Relaxed structures from a DFT study of an O vacancy holding one H in amorphous Ga2O3

They can include metastable forms and reference structures, such as a clean host or a free molecule. Learned potentials proposed many of the starting structures, and made any amorphous part.

A periodic cell (Ga72HO107, charge +1), relaxed in r2SCAN:
180
Lattice="12.8044 0 0 0 12.8044 0 0 0 12.8044" pbc="T T T"
O 8.54 9.372 0.014
O 0.092 11.759 0.067
O 10.186 12.174 0.183
Ga 8.002 1.95 0.277
Ga 2.932 7.591 0.297
O 11.537 2.097 0.411
O 6.245 1.352 0.482
O 5.294 11.128 0.45
Ga 1.803 12.611 0.502
O 11.812 8.82 0.728
Ga 8.686 11.15 0.717
Ga 11.654 0.278 0.812
O 3.704 2.439 0.79
O 4.387 6.366 0.811
Ga 9.956 8.638 1.035
Ga 7.317 5.072 1.134
O 4.035 8.911 1.083
Ga 12.606 7.225 1.247
O 2.407 10.954 1.284
O 1.594 7.397 1.503
O 0.99 3.348 1.741
Ga 5.26 2.416 1.789
O 6.907 6.753 1.784
O 8.584 1.712 2.016
O 5.949 4.151 2.019
Ga 5.161 7.653 1.964
O 7.413 11.835 1.999
O 1.974 0.675 2.133
O 9.68 10.219 2.104
Ga 5.919 10.773 2.172
O 8.91 4.697 2.281
O 11.782 5.85 2.342
Ga 2.42 2.43 2.535
O 12.114 0.193 2.616
O 6.358 9.056 2.639
O 9.526 7.665 2.71
Ga 0.356 4.68 2.776
Ga 2.951 10.598 2.947
Ga 7.713 7.835 2.997
Ga 10.087 5.943 3.068
Ga 7.636 0.506 3.205
Ga 9.108 3.085 3.158
Ga 4.726 4.901 3.241
O 5.815 1.42 3.289
O 3.774 3.373 3.258
O 4.593 11.442 3.304
Ga 1.707 7.635 3.417
O 12.788 8.266 3.398
O 1.7 5.765 3.496
O 4.643 6.735 3.597
Ga 0.944 0.256 3.712
O 3.043 8.9 3.71
Ga 9.633 10.728 3.821
O 9.388 12.579 3.807
Ga 10.971 0.686 3.986
O 10.611 2.501 4.095
O 1.804 11.441 4.157
O 1.895 1.717 4.423
O 0.233 3.869 4.392
O 7.924 2.409 4.481
Ga 5.005 12.695 4.642
O 10.041 5.164 4.72
O 7.457 7.186 4.726
O 6.845 12.44 4.712
O 5.768 4.388 4.792
Ga 12.222 9.15 4.838
O 8.295 10.081 5.007
O 11.03 10.567 4.991
O 12.369 0.269 5.142
Ga 6.06 2.572 5.094
Ga 3.975 7.99 5.131
Ga 1.244 5.506 5.295
Ga 11.543 3.751 5.468
O 5.549 9.204 5.493
Ga 6.32 5.913 5.596
O 2.078 7.218 5.579
O 4.795 1.384 5.742
Ga 7.3 8.712 5.794
O 10.912 8.25 5.933
Ga 2.119 10.834 5.877
Ga 1.639 2.619 6.005
Ga 7.857 11.666 6.038
Ga 8.732 2.106 6.142
O 12.375 5.536 6.097
O 0.737 9.539 6.052
O 3.954 11.822 6.182
O 2.266 4.393 6.334
O 4.887 6.783 6.337
Ga 9.198 5.124 6.354
O 9.002 0.341 6.474
O 3.216 9.367 6.517
O 9.935 3.414 6.594
O 12.684 2.766 6.717
O 7.089 2.584 6.891
O 7.536 5.566 6.925
Ga 10.502 9.814 6.896
Ga 4.889 10.201 6.925
Ga 12.41 12.463 6.858
Ga 11.581 6.894 6.957
O 6.388 11.316 7.199
O 1.385 11.986 7.168
Ga 1.668 8.308 7.252
Ga 3.974 0.59 7.354
O 2.627 1.866 7.455
O 7.78 8.286 7.516
O 8.97 10.864 7.484
O 10.142 6.012 7.672
O 11.718 10.97 7.673
O 11.258 0.715 7.89
Ga 2.567 5.155 8.01
O 0.021 7.65 8.041
Ga 4.665 7.285 8.099
O 2.857 6.961 8.23
Ga 9.646 12.609 8.226
Ga 12.028 2.341 8.398
O 3.948 4.013 8.511
O 5.085 9.02 8.49
O 5.46 0.75 8.616
Ga 6.869 2.019 8.614
Ga 7.661 6.668 8.623
O 10.385 9.12 8.728
O 1.859 9.431 8.93
Ga 8.512 9.447 8.916
Ga 1.769 11.286 8.891
Ga 6.664 12.069 8.861
O 8.031 0.548 9.017
O 3.286 12.341 9.018
Ga 2.335 2.703 9.149
O 5.817 6.24 9.115
O 10.773 3.279 9.316
O 1.445 4.404 9.273
Ga 10.252 5.015 9.279
O 0.717 1.742 9.356
O 8.434 5.219 9.501
Ga 11.479 10.625 9.53
Ga 5.28 4.469 9.611
Ga 12.3 7.764 9.832
O 7.025 10.507 9.779
O 6.691 3.301 9.907
O 9.943 11.649 9.879
O 8.192 7.934 9.986
O 0.328 11.715 9.961
O 11.184 6.331 10.19
Ga 5.591 9.378 10.304
O 1.054 7.036 10.499
Ga 2.418 8.49 10.474
Ga 3.779 0.317 10.616
O 3.455 2.143 10.572
Ga 0.215 0.596 10.73
O 11.248 0.97 10.804
O 12.065 9.376 10.783
O 3.944 9.911 10.861
H 5.421 0.008 10.988
Ga 0.845 5.216 11.007
Ga 7.92 4.422 11.121
Ga 9.595 0.019 11.306
O 3.491 7.215 11.342
Ga 10.784 2.729 11.407
O 12.397 3.779 11.387
O 4.761 4.673 11.366
O 9.03 1.782 11.595
O 9.808 4.399 11.56
O 6.078 8.2 11.629
Ga 7.947 7.792 11.838
Ga 5.196 6.48 11.898
Ga 3.551 3.417 12.049
Ga 10.78 5.909 11.993
O 7.13 5.97 12.03
O 3.045 12.195 11.984
O 1.799 9.231 12.138
O 7.877 12.133 12.064
O 1.143 1.269 12.204
O 1.943 4.235 12.159
Ga 0.09 9.93 12.414
Ga 6.15 12.521 12.475
O 12.475 6.077 12.611
O 9.581 7.084 12.735
Ga 3.583 10.402 12.658
Ga 0.481 2.945 12.789
O 7.535 3.666 12.769

A periodic cell (Ga72HO107, charge +1), relaxed in HSE06:
180
Lattice="12.8044 0 0 0 12.8044 0 0 0 12.8044" pbc="T T T"
O 8.542 9.364 0.018
O 0.096 11.743 0.091
O 10.191 12.167 0.188
Ga 8.003 1.961 0.285
Ga 2.936 7.6 0.3
O 11.548 2.083 0.412
O 6.255 1.351 0.488
O 5.304 11.134 0.462
Ga 1.804 12.603 0.505
O 11.807 8.807 0.72
Ga 8.691 11.14 0.719
Ga 11.66 0.269 0.817
O 3.716 2.441 0.781
O 4.387 6.375 0.805
Ga 9.952 8.63 1.034
Ga 7.317 5.066 1.14
O 4.04 8.909 1.083
Ga 12.608 7.214 1.223
O 2.429 10.959 1.294
O 1.59 7.39 1.496
O 0.995 3.361 1.738
Ga 5.256 2.414 1.795
O 6.898 6.738 1.79
O 8.579 1.714 2.023
O 5.952 4.145 2.022
Ga 5.158 7.647 1.968
O 7.418 11.825 2.002
O 1.964 0.68 2.13
O 9.674 10.207 2.11
Ga 5.925 10.766 2.179
O 8.914 4.687 2.288
O 11.787 5.855 2.331
Ga 2.411 2.431 2.537
O 12.114 0.196 2.623
O 6.362 9.046 2.631
O 9.513 7.646 2.693
Ga 0.358 4.687 2.776
Ga 7.707 7.82 2.994
Ga 2.958 10.603 2.959
Ga 10.094 5.935 3.059
Ga 7.636 0.501 3.2
Ga 9.107 3.078 3.166
O 3.78 3.367 3.236
Ga 4.735 4.892 3.245
O 5.823 1.419 3.29
O 4.605 11.435 3.315
Ga 1.695 7.644 3.407
O 12.789 8.283 3.409
O 1.685 5.78 3.502
O 4.634 6.724 3.59
Ga 0.942 0.257 3.713
O 3.038 8.897 3.707
Ga 9.63 10.727 3.821
O 9.393 12.576 3.808
Ga 10.973 0.685 3.991
O 10.608 2.497 4.098
O 1.821 11.454 4.168
O 1.872 1.734 4.414
O 0.221 3.888 4.389
O 7.922 2.422 4.489
O 10.05 5.174 4.716
O 7.444 7.192 4.723
O 6.852 12.447 4.713
Ga 5.016 12.688 4.651
O 5.764 4.386 4.798
Ga 12.223 9.152 4.851
O 8.289 10.086 5.009
O 11.018 10.554 4.995
O 12.367 0.253 5.143
Ga 6.062 2.568 5.094
Ga 3.961 7.987 5.132
Ga 1.239 5.517 5.298
Ga 11.54 3.758 5.466
O 5.541 9.199 5.496
Ga 6.32 5.913 5.598
O 2.081 7.222 5.585
O 4.799 1.378 5.738
Ga 7.292 8.718 5.788
Ga 2.118 10.835 5.885
Ga 1.633 2.626 6.005
O 10.924 8.257 5.954
Ga 7.862 11.672 6.039
Ga 8.725 2.112 6.146
O 12.377 5.545 6.101
O 0.741 9.54 6.058
O 3.959 11.823 6.194
O 2.251 4.397 6.336
Ga 9.21 5.132 6.348
O 4.891 6.788 6.33
O 8.996 0.351 6.478
O 3.214 9.371 6.516
O 9.929 3.42 6.581
O 12.679 2.769 6.71
O 7.084 2.58 6.894
O 7.549 5.576 6.912
Ga 10.497 9.821 6.901
Ga 4.888 10.199 6.921
Ga 12.409 12.457 6.861
Ga 11.588 6.897 6.969
O 6.39 11.312 7.192
O 1.38 11.978 7.176
Ga 1.672 8.311 7.257
Ga 3.973 0.591 7.354
O 2.627 1.869 7.449
O 7.77 8.288 7.509
O 8.968 10.875 7.482
O 10.152 6.007 7.67
O 11.714 10.97 7.677
O 11.259 0.713 7.886
Ga 2.567 5.151 8.011
Ga 4.663 7.287 8.089
O 0.025 7.657 8.05
O 2.861 6.953 8.219
Ga 9.643 12.615 8.226
Ga 12.025 2.341 8.389
O 3.944 4.015 8.515
O 5.075 9.019 8.489
O 5.459 0.741 8.611
Ga 6.86 2.016 8.614
Ga 7.657 6.667 8.617
O 10.363 9.142 8.729
Ga 6.668 12.068 8.847
O 1.874 9.433 8.94
Ga 8.496 9.445 8.905
Ga 1.765 11.287 8.899
O 8.023 0.55 9.007
O 3.273 12.352 9.03
Ga 2.335 2.699 9.146
O 5.816 6.237 9.092
O 0.713 1.745 9.347
O 10.785 3.287 9.309
O 1.452 4.398 9.275
Ga 10.252 5.014 9.276
O 8.438 5.228 9.501
Ga 11.466 10.622 9.529
Ga 5.279 4.475 9.605
Ga 12.322 7.753 9.844
O 7.015 10.506 9.763
O 6.692 3.313 9.891
O 9.95 11.669 9.879
O 8.182 7.936 9.975
O 0.324 11.717 9.964
O 11.186 6.333 10.181
Ga 5.587 9.378 10.3
O 1.067 7.022 10.506
Ga 2.421 8.501 10.49
Ga 3.774 0.318 10.625
O 3.45 2.141 10.57
Ga 0.21 0.602 10.717
O 11.247 0.976 10.809
O 12.075 9.374 10.771
O 3.95 9.912 10.877
H 5.426 0.015 10.992
Ga 0.847 5.2 11.008
Ga 7.92 4.433 11.119
Ga 9.601 0.018 11.319
O 3.494 7.229 11.349
Ga 10.788 2.727 11.413
O 12.397 3.772 11.397
O 4.754 4.681 11.356
O 9.81 4.397 11.546
O 9.039 1.775 11.617
O 6.081 8.193 11.61
Ga 7.948 7.793 11.825
Ga 5.195 6.484 11.901
Ga 3.555 3.416 12.044
Ga 10.774 5.91 11.976
O 7.128 5.972 12.03
O 3.057 12.198 11.998
O 1.794 9.231 12.146
O 7.883 12.123 12.07
O 1.134 1.253 12.2
O 1.942 4.217 12.151
Ga 0.085 9.925 12.412
Ga 6.162 12.522 12.485
O 12.465 6.073 12.595
O 9.582 7.087 12.715
Ga 3.599 10.41 12.671
Ga 0.484 2.931 12.791
O 7.545 3.674 12.765

A periodic cell (Ga72HO107, net moment 1 μB), relaxed in r2SCAN:
180
Lattice="12.8044 0 0 0 12.8044 0 0 0 12.8044" pbc="T T T"
Ga 0.448 2.968 0
O 0.064 11.775 0.068
Ga 7.973 1.891 0.245
O 10.136 12.195 0.167
Ga 2.914 7.606 0.289
O 11.501 2.117 0.42
O 5.271 11.169 0.395
O 6.207 1.349 0.469
Ga 1.787 12.626 0.488
O 11.791 8.852 0.725
Ga 8.61 11.193 0.695
Ga 11.617 0.291 0.797
O 3.673 2.488 0.827
O 4.368 6.38 0.815
Ga 9.929 8.688 1.025
Ga 7.297 5.071 1.117
O 4.021 8.928 1.062
Ga 12.582 7.259 1.259
O 2.396 10.975 1.276
O 1.576 7.427 1.499
Ga 5.277 2.414 1.744
O 0.955 3.365 1.752
O 6.888 6.756 1.786
O 8.556 1.702 1.996
O 5.907 4.164 1.995
Ga 5.144 7.676 1.956
O 7.402 11.832 2.046
O 1.958 0.698 2.122
O 9.635 10.253 2.094
Ga 5.882 10.814 2.116
O 8.89 4.708 2.277
O 11.758 5.875 2.346
Ga 2.414 2.46 2.528
O 12.09 0.206 2.605
O 6.332 9.088 2.605
O 9.501 7.691 2.7
Ga 0.338 4.707 2.781
Ga 2.936 10.633 2.943
Ga 7.687 7.869 2.98
Ga 9.094 3.079 3.121
Ga 10.056 5.964 3.061
Ga 7.609 0.52 3.222
Ga 4.698 4.926 3.224
O 5.79 1.453 3.278
O 3.673 3.464 3.325
O 4.577 11.475 3.287
Ga 1.696 7.673 3.413
O 12.775 8.302 3.384
O 1.663 5.81 3.499
O 4.627 6.766 3.594
Ga 0.923 0.279 3.698
O 3.035 8.933 3.707
Ga 9.576 10.755 3.817
O 9.365 12.607 3.815
Ga 10.954 0.7 3.982
O 10.602 2.522 4.069
O 1.789 11.47 4.154
O 1.865 1.733 4.416
O 0.222 3.895 4.396
O 7.912 2.415 4.458
Ga 4.971 12.719 4.647
O 10.033 5.197 4.718
O 7.435 7.218 4.711
O 5.773 4.414 4.758
Ga 12.205 9.181 4.827
O 6.81 12.482 4.754
O 8.245 10.115 5.011
O 10.996 10.581 4.969
O 12.348 0.277 5.139
Ga 6.039 2.596 5.08
Ga 3.966 8.028 5.137
Ga 1.23 5.544 5.299
Ga 11.525 3.773 5.459
O 5.54 9.239 5.515
Ga 6.307 5.937 5.573
O 2.071 7.253 5.58
O 4.749 1.43 5.713
Ga 7.29 8.727 5.805
O 10.903 8.272 5.926
Ga 2.112 10.876 5.882
Ga 1.615 2.651 5.99
O 0.729 9.569 6.033
Ga 8.708 2.121 6.128
O 12.358 5.564 6.095
Ga 7.794 11.685 6.098
O 3.939 11.858 6.179
O 2.236 4.427 6.343
Ga 9.187 5.133 6.349
O 4.879 6.804 6.329
O 8.964 0.362 6.481
O 3.206 9.404 6.522
O 9.921 3.424 6.577
O 12.655 2.781 6.708
O 7.076 2.618 6.87
O 7.519 5.565 6.901
Ga 10.488 9.845 6.875
Ga 12.395 12.48 6.862
Ga 11.561 6.919 6.959
Ga 4.881 10.238 6.953
O 1.372 12.013 7.178
Ga 1.658 8.348 7.251
O 6.35 11.361 7.302
Ga 3.961 0.648 7.36
O 2.583 1.899 7.442
O 7.784 8.249 7.511
O 8.97 10.864 7.461
O 10.129 6.02 7.674
O 11.725 10.971 7.66
O 11.223 0.716 7.888
Ga 2.539 5.18 8.024
O 0.017 7.667 8.033
Ga 4.663 7.288 8.098
O 2.848 6.986 8.232
Ga 9.587 12.613 8.225
Ga 12.002 2.341 8.387
O 3.917 4.034 8.513
O 5.079 9.021 8.489
O 5.382 0.882 8.587
Ga 6.837 2.015 8.588
Ga 7.651 6.614 8.617
O 10.406 9.119 8.713
Ga 8.542 9.361 8.922
O 1.848 9.465 8.931
Ga 1.785 11.332 8.914
O 7.974 0.531 9.024
Ga 6.577 12.032 9.043
O 3.273 12.405 9.039
Ga 2.312 2.714 9.148
O 5.803 6.222 9.107
O 10.768 3.287 9.319
O 1.42 4.425 9.286
Ga 10.237 5.021 9.287
O 0.689 1.76 9.352
O 8.411 5.137 9.466
Ga 11.478 10.655 9.517
Ga 5.256 4.45 9.619
Ga 12.281 7.791 9.821
O 7.168 10.345 9.771
O 6.661 3.283 9.916
O 9.941 11.672 9.871
O 8.272 7.811 9.981
O 0.314 11.737 9.957
O 11.177 6.343 10.186
Ga 5.627 9.382 10.294
H 5.631 12.09 10.438
O 1.035 7.062 10.494
Ga 2.425 8.502 10.462
Ga 3.88 0.354 10.647
O 3.4 2.179 10.592
Ga 0.213 0.614 10.733
O 11.244 0.982 10.824
O 12.045 9.399 10.777
O 3.956 9.864 10.854
Ga 0.826 5.242 11.014
Ga 7.902 4.382 11.118
Ga 9.563 0.042 11.283
O 3.467 7.201 11.342
Ga 10.769 2.746 11.405
O 12.375 3.807 11.402
O 4.742 4.674 11.376
O 9.017 1.813 11.558
O 9.796 4.425 11.555
O 6.087 8.167 11.603
Ga 7.949 7.775 11.821
Ga 5.18 6.475 11.9
O 2.951 12.164 11.905
O 7.124 5.941 12.039
Ga 10.763 5.934 11.991
Ga 3.51 3.433 12.054
O 1.787 9.249 12.126
O 7.799 12.253 12.085
O 1.115 1.296 12.22
O 1.916 4.276 12.185
Ga 5.976 12.601 12.27
Ga 0.077 9.95 12.402
O 12.454 6.116 12.616
Ga 3.562 10.42 12.63
O 9.569 7.112 12.742
O 7.541 3.638 12.78
O 8.518 9.405 12.786

A periodic cell (Ga72HO107, net moment 1 μB), relaxed in HSE06:
180
Lattice="12.8044 0 0 0 12.8044 0 0 0 12.8044" pbc="T T T"
O 0.065 11.759 0.089
O 10.141 12.188 0.174
Ga 7.974 1.91 0.259
Ga 2.918 7.618 0.293
O 11.512 2.105 0.419
O 5.281 11.177 0.411
O 6.217 1.359 0.481
Ga 1.786 12.618 0.488
O 11.786 8.84 0.718
Ga 8.615 11.184 0.697
Ga 11.622 0.283 0.803
O 3.683 2.483 0.812
O 4.369 6.39 0.809
Ga 9.925 8.679 1.026
Ga 7.299 5.07 1.12
O 4.026 8.928 1.066
Ga 12.585 7.25 1.236
O 2.416 10.98 1.286
O 1.573 7.419 1.495
O 0.963 3.379 1.745
Ga 5.266 2.419 1.76
O 6.881 6.748 1.789
O 8.556 1.706 2.006
O 5.916 4.163 1.997
Ga 5.142 7.671 1.96
O 7.408 11.825 2.049
O 1.947 0.702 2.117
O 9.627 10.239 2.101
Ga 5.89 10.808 2.126
O 8.895 4.701 2.285
O 11.765 5.88 2.336
Ga 2.407 2.459 2.519
O 12.089 0.211 2.611
O 6.336 9.08 2.6
O 9.489 7.672 2.686
Ga 0.34 4.713 2.78
Ga 7.682 7.855 2.979
Ga 2.943 10.636 2.953
Ga 9.092 3.076 3.131
Ga 10.065 5.958 3.053
Ga 7.609 0.516 3.219
Ga 4.71 4.919 3.227
O 5.804 1.451 3.281
O 3.707 3.437 3.281
O 4.588 11.469 3.298
Ga 1.688 7.677 3.406
O 12.779 8.315 3.397
O 1.656 5.817 3.505
O 4.62 6.755 3.587
Ga 0.922 0.281 3.699
O 3.03 8.93 3.705
Ga 9.572 10.755 3.82
O 9.369 12.606 3.818
Ga 10.955 0.701 3.985
O 10.598 2.518 4.073
O 1.806 11.483 4.164
O 1.843 1.753 4.405
O 0.208 3.914 4.393
O 7.91 2.429 4.467
O 10.041 5.207 4.716
O 7.422 7.223 4.709
Ga 4.982 12.708 4.659
O 5.765 4.411 4.768
Ga 12.206 9.182 4.84
O 6.817 12.484 4.755
O 8.241 10.12 5.017
O 10.985 10.568 4.971
O 12.346 0.264 5.139
Ga 6.039 2.59 5.078
Ga 3.954 8.027 5.139
Ga 1.225 5.552 5.302
Ga 11.521 3.779 5.457
O 5.533 9.236 5.521
Ga 6.306 5.935 5.575
O 2.074 7.256 5.583
O 4.751 1.422 5.707
Ga 7.281 8.732 5.8
O 10.915 8.278 5.946
Ga 2.111 10.875 5.888
Ga 1.607 2.654 5.991
O 0.735 9.569 6.037
Ga 8.699 2.129 6.132
O 12.36 5.573 6.099
Ga 7.797 11.692 6.103
O 3.943 11.857 6.19
O 2.223 4.428 6.342
Ga 9.199 5.144 6.345
O 4.883 6.811 6.322
O 8.954 0.375 6.489
O 3.204 9.407 6.522
O 9.914 3.43 6.565
O 12.649 2.784 6.701
O 7.068 2.615 6.873
O 7.532 5.575 6.888
Ga 10.483 9.852 6.88
Ga 12.391 12.474 6.863
Ga 11.568 6.922 6.97
Ga 4.88 10.236 6.954
O 1.365 12.004 7.182
Ga 1.662 8.349 7.257
O 6.35 11.359 7.3
Ga 3.96 0.649 7.36
O 2.582 1.9 7.436
O 7.775 8.251 7.504
O 8.97 10.878 7.457
O 10.139 6.016 7.672
O 11.722 10.97 7.664
O 11.222 0.714 7.884
Ga 2.541 5.173 8.022
O 0.019 7.676 8.043
Ga 4.659 7.291 8.088
O 2.852 6.975 8.218
Ga 9.582 12.62 8.227
Ga 11.998 2.34 8.377
O 3.916 4.034 8.514
O 5.066 9.021 8.492
O 5.377 0.878 8.583
Ga 6.825 2.014 8.588
Ga 7.646 6.616 8.611
O 10.384 9.141 8.713
Ga 8.527 9.36 8.913
O 1.863 9.465 8.941
Ga 1.777 11.331 8.917
O 7.964 0.533 9.02
Ga 6.577 12.032 9.039
O 3.261 12.408 9.044
Ga 2.311 2.708 9.145
O 5.801 6.22 9.084
O 0.684 1.762 9.343
O 10.779 3.296 9.31
O 1.428 4.418 9.284
Ga 10.237 5.021 9.286
O 8.414 5.149 9.464
Ga 11.465 10.652 9.516
Ga 5.255 4.458 9.613
Ga 12.305 7.779 9.834
O 7.159 10.343 9.759
O 6.664 3.299 9.9
O 9.946 11.69 9.873
O 8.262 7.813 9.972
O 0.309 11.739 9.958
O 11.176 6.349 10.178
Ga 5.621 9.385 10.293
H 5.618 12.085 10.432
O 1.048 7.046 10.499
Ga 2.428 8.516 10.48
Ga 3.876 0.346 10.648
O 3.399 2.171 10.585
Ga 0.204 0.62 10.72
O 11.24 0.988 10.826
O 12.056 9.397 10.766
O 3.959 9.866 10.873
Ga 0.83 5.226 11.012
Ga 7.902 4.396 11.114
Ga 9.566 0.04 11.298
O 3.469 7.216 11.35
Ga 10.772 2.744 11.409
O 12.375 3.8 11.409
O 4.734 4.682 11.364
O 9.799 4.425 11.537
O 9.025 1.805 11.584
O 6.089 8.161 11.586
Ga 7.949 7.776 11.81
Ga 5.177 6.479 11.902
O 2.965 12.168 11.921
Ga 3.515 3.425 12.044
O 7.12 5.944 12.038
Ga 10.758 5.937 11.976
O 1.78 9.246 12.135
O 7.804 12.236 12.088
O 1.104 1.28 12.213
O 1.916 4.253 12.172
Ga 5.993 12.607 12.293
Ga 0.071 9.945 12.401
O 12.445 6.112 12.602
Ga 3.579 10.43 12.644
O 9.568 7.113 12.725
Ga 0.451 2.954 12.802
O 7.557 3.652 12.776
O 8.52 9.397 12.792

A periodic cell (Ga72HO107, charge -1), relaxed in r2SCAN:
180
Lattice="12.8044 0 0 0 12.8044 0 0 0 12.8044" pbc="T T T"
Ga 0.433 2.981 0.018
O 0.041 11.772 0.087
O 10.11 12.22 0.168
Ga 7.99 1.888 0.256
Ga 2.914 7.638 0.29
O 11.476 2.136 0.434
O 5.269 11.222 0.385
O 6.253 1.326 0.528
Ga 1.776 12.622 0.488
O 11.782 8.848 0.732
Ga 8.579 11.205 0.669
Ga 11.602 0.303 0.795
O 4.383 6.412 0.81
O 3.692 2.525 0.865
Ga 9.918 8.693 1.017
Ga 7.285 5.087 1.119
O 4.021 8.953 1.075
Ga 12.584 7.262 1.27
O 2.387 10.978 1.294
O 1.582 7.413 1.505
Ga 5.326 2.415 1.721
O 0.945 3.363 1.768
O 6.892 6.769 1.8
O 8.583 1.713 2.013
O 5.89 4.18 2.001
Ga 5.147 7.695 1.959
O 1.965 0.71 2.122
O 9.639 10.264 2.068
Ga 5.875 10.842 2.086
O 7.418 11.83 2.061
O 8.887 4.717 2.282
O 11.759 5.878 2.361
Ga 2.433 2.473 2.529
O 12.09 0.219 2.606
O 6.335 9.111 2.593
O 9.5 7.705 2.705
Ga 0.343 4.709 2.8
Ga 7.684 7.893 2.99
Ga 2.948 10.642 2.953
Ga 9.103 3.095 3.139
Ga 10.05 5.977 3.062
Ga 7.612 0.531 3.211
Ga 4.685 4.934 3.236
O 5.794 1.501 3.294
O 4.588 11.488 3.302
O 3.567 3.56 3.399
Ga 1.704 7.685 3.407
O 12.785 8.317 3.373
O 1.645 5.831 3.519
O 4.629 6.779 3.6
Ga 0.931 0.287 3.699
O 3.037 8.941 3.72
Ga 9.59 10.752 3.793
O 9.371 12.606 3.83
Ga 10.958 0.704 3.989
O 10.615 2.529 4.078
O 1.803 11.48 4.168
O 1.872 1.728 4.428
O 0.235 3.892 4.414
O 7.922 2.443 4.474
O 10.031 5.201 4.717
O 7.441 7.225 4.717
O 6.824 12.51 4.745
Ga 4.978 12.709 4.684
O 5.776 4.417 4.76
Ga 12.223 9.186 4.822
O 11.009 10.579 4.948
O 8.252 10.104 4.974
O 12.352 0.276 5.144
Ga 6.035 2.594 5.08
Ga 3.97 8.02 5.145
Ga 1.238 5.557 5.318
Ga 11.532 3.77 5.468
O 5.542 9.216 5.506
Ga 6.311 5.941 5.573
O 2.081 7.26 5.6
O 4.742 1.431 5.722
Ga 7.299 8.737 5.818
O 10.922 8.272 5.922
Ga 2.122 10.881 5.897
Ga 1.618 2.665 5.991
O 0.741 9.571 6.033
Ga 8.703 2.136 6.145
O 12.356 5.568 6.096
Ga 7.841 11.686 6.054
O 3.954 11.854 6.211
O 4.88 6.791 6.342
O 2.231 4.439 6.366
Ga 9.196 5.141 6.35
O 8.969 0.379 6.487
O 3.214 9.406 6.531
O 9.928 3.432 6.585
O 12.653 2.779 6.718
O 7.077 2.618 6.894
O 7.526 5.563 6.898
Ga 10.525 9.848 6.87
Ga 12.409 12.487 6.872
Ga 11.568 6.923 6.968
Ga 4.902 10.224 6.952
O 6.421 11.292 7.219
O 1.386 12.021 7.189
Ga 1.672 8.358 7.267
Ga 3.936 0.653 7.395
O 2.574 1.923 7.447
O 9.022 10.862 7.423
O 7.813 8.238 7.512
O 10.134 6.023 7.681
O 11.765 10.961 7.661
O 11.22 0.707 7.897
O 0.03 7.667 8.036
Ga 2.549 5.173 8.051
Ga 4.675 7.276 8.115
Ga 9.572 12.594 8.226
O 2.858 6.984 8.251
Ga 11.998 2.332 8.394
O 3.929 4.027 8.521
O 5.107 9.008 8.475
O 5.392 0.86 8.558
Ga 6.836 1.976 8.605
Ga 7.657 6.595 8.62
O 10.45 9.106 8.708
Ga 8.594 9.319 8.938
O 1.854 9.486 8.943
Ga 1.804 11.362 8.947
O 7.936 0.461 9.035
Ga 6.526 11.939 8.986
O 5.815 6.201 9.112
O 3.204 12.527 9.083
Ga 2.319 2.689 9.18
O 10.769 3.285 9.326
O 1.435 4.418 9.314
Ga 10.233 5.018 9.297
O 0.68 1.763 9.366
O 8.404 5.097 9.456
Ga 11.503 10.671 9.52
Ga 5.263 4.428 9.636
H 5.196 11.355 9.627
Ga 12.268 7.801 9.82
O 7.297 10.323 9.792
O 6.66 3.254 9.935
O 9.964 11.675 9.868
O 8.341 7.751 9.977
O 0.308 11.743 9.967
O 11.176 6.342 10.188
Ga 5.632 9.494 10.261
O 1.021 7.066 10.492
Ga 2.421 8.507 10.479
O 3.396 2.18 10.63
Ga 4.007 0.338 10.704
Ga 0.216 0.617 10.749
O 11.242 0.982 10.843
O 12.038 9.406 10.787
O 3.924 9.801 10.893
Ga 0.831 5.25 11.026
Ga 7.897 4.373 11.126
Ga 9.533 0.041 11.27
O 3.437 7.173 11.35
Ga 10.768 2.747 11.411
O 12.371 3.816 11.412
O 4.746 4.68 11.388
O 9.009 1.826 11.549
O 6.089 8.185 11.527
O 9.793 4.431 11.557
Ga 7.936 7.785 11.799
Ga 5.172 6.505 11.88
O 2.875 12.143 11.877
O 7.117 5.948 12.043
Ga 10.758 5.944 11.994
Ga 3.503 3.439 12.061
O 7.776 12.264 12.062
O 1.084 1.306 12.25
O 1.909 4.286 12.213
O 1.761 9.223 12.152
Ga 5.924 12.683 12.157
Ga 0.068 9.949 12.414
O 12.446 6.122 12.626
Ga 3.568 10.464 12.633
O 9.56 7.116 12.744
O 7.543 3.64 12.798
O 8.506 9.407 12.776
